Relaxed structures from a DFT study of gaseous SiCl2(NEt2); name: dichloro(diethylamido)silicon

They can include metastable forms and fragments. An ion may have rearranged or come apart. Learned potentials proposed many of the starting structures.

The neutral form of SiCl2(NEt2) (4 C, 2 Cl, 10 H, 1 N and 1 Si atoms, doublet), relaxed in ωB97X-D3(BJ):
18
pbc="F F F"
Si 1.878 0.82 -0.812
Cl 3.247 1.051 0.714
Cl 2.649 -0.49 -2.216
C -0.58 -2.001 -0.878
C -0.522 -0.487 -1.057
N 0.457 0.141 -0.162
C -0.018 0.425 1.194
C -0.79 1.738 1.306
H 0.395 -2.45 -1.118
H -0.836 -2.273 0.158
H -1.342 -2.44 -1.541
H -0.259 -0.25 -2.1
H -1.514 -0.035 -0.883
H -0.65 -0.42 1.514
H 0.846 0.438 1.873
H -1.65 1.759 0.617
H -0.138 2.591 1.06
H -1.172 1.881 2.329

The cation of SiCl2(NEt2) (4 C, 2 Cl, 10 H, 1 N and 1 Si atoms, charge +1, singlet), relaxed in ωB97X-D3(BJ):
18
pbc="F F F"
Si 2.096 0.305 0.138
Cl 3.292 -0.185 -1.336
Cl 2.903 1.087 1.745
C -0.384 -2.025 -1.01
C -0.148 -0.531 -1.174
N 0.487 0.071 0.032
C -0.442 0.445 1.136
C -1.07 1.813 0.914
H 0.568 -2.566 -0.896
H -1.015 -2.245 -0.136
H -0.895 -2.42 -1.9
H 0.492 -0.329 -2.046
H -1.088 0.015 -1.341
H -1.202 -0.348 1.19
H 0.11 0.417 2.086
H -1.62 1.861 -0.038
H -0.304 2.605 0.913
H -1.783 2.03 1.723

The anion of SiCl2(NEt2) (4 C, 2 Cl, 10 H, 1 N and 1 Si atoms, charge -1, singlet), relaxed in ωB97X-D3(BJ):
18
pbc="F F F"
Si 1.74 -0.213 -1.553
Cl 3.109 1.334 -0.735
Cl 2.716 -1.905 -0.434
C -1.448 -1.626 -0.695
C -0.953 -0.204 -0.993
N 0.371 0.088 -0.483
C 0.462 0.311 0.947
C 0.071 1.734 1.357
H -0.763 -2.363 -1.144
H -1.484 -1.824 0.388
H -2.462 -1.789 -1.103
H -0.933 -0.063 -2.088
H -1.687 0.53 -0.601
H -0.163 -0.42 1.5
H 1.498 0.117 1.262
H -0.963 1.973 1.055
H 0.747 2.454 0.87
H 0.142 1.867 2.451

The neutral form of SiCl(NEt2) (4 C, 1 Cl, 10 H, 1 N and 1 Si atoms, singlet), relaxed in ωB97X-D3(BJ):
17
pbc="F F F"
Si -0.746 0.675 -2.201
Cl -2.661 1.431 -1.747
C -0.57 1.563 1.351
C -0.889 0.255 0.632
N -0.22 0.159 -0.668
C 1.135 -0.409 -0.624
C 1.153 -1.925 -0.454
H -1.049 1.589 2.343
H -0.941 2.419 0.766
H 0.515 1.689 1.494
H -0.586 -0.605 1.25
H -1.973 0.169 0.479
H 1.704 0.08 0.185
H 1.648 -0.143 -1.564
H 0.647 -2.411 -1.303
H 0.645 -2.24 0.47
H 2.189 -2.296 -0.41

The cation of SiCl(NEt2) (4 C, 1 Cl, 10 H, 1 N and 1 Si atoms, charge +1, doublet), relaxed in ωB97X-D3(BJ):
17
pbc="F F F"
Si 0.863 -0.483 -1.765
Cl 1.193 0.858 -3.191
C 0.43 -2.376 0.282
C -0.316 -1.087 0.577
N -0.095 -0.088 -0.487
C -0.732 1.242 -0.31
C 0.045 2.134 0.647
H 0.089 -2.834 -0.666
H 0.251 -3.121 1.07
H 1.523 -2.214 0.241
H -1.4 -1.266 0.647
H 0.018 -0.652 1.531
H -0.825 1.716 -1.298
H -1.755 1.05 0.05
H 0.136 1.684 1.647
H -0.48 3.094 0.761
H 1.055 2.343 0.262

The anion of SiCl(NEt2) (4 C, 1 Cl, 10 H, 1 N and 1 Si atoms, charge -1, doublet), relaxed in ωB97X-D3(BJ):
17
pbc="F F F"
Si -1.016 0.795 -2.333
Cl -2.302 -1.126 -2.256
C -0.228 1.279 1.647
C -0.951 0.649 0.453
N -0.168 0.627 -0.769
C 1.073 -0.126 -0.706
C 0.921 -1.614 -0.364
H -0.907 1.362 2.514
H 0.133 2.289 1.389
H 0.642 0.682 1.966
H -1.307 -0.365 0.736
H -1.864 1.229 0.238
H 1.778 0.34 0.015
H 1.549 -0.039 -1.697
H 0.215 -2.09 -1.062
H 0.534 -1.763 0.658
H 1.896 -2.129 -0.429
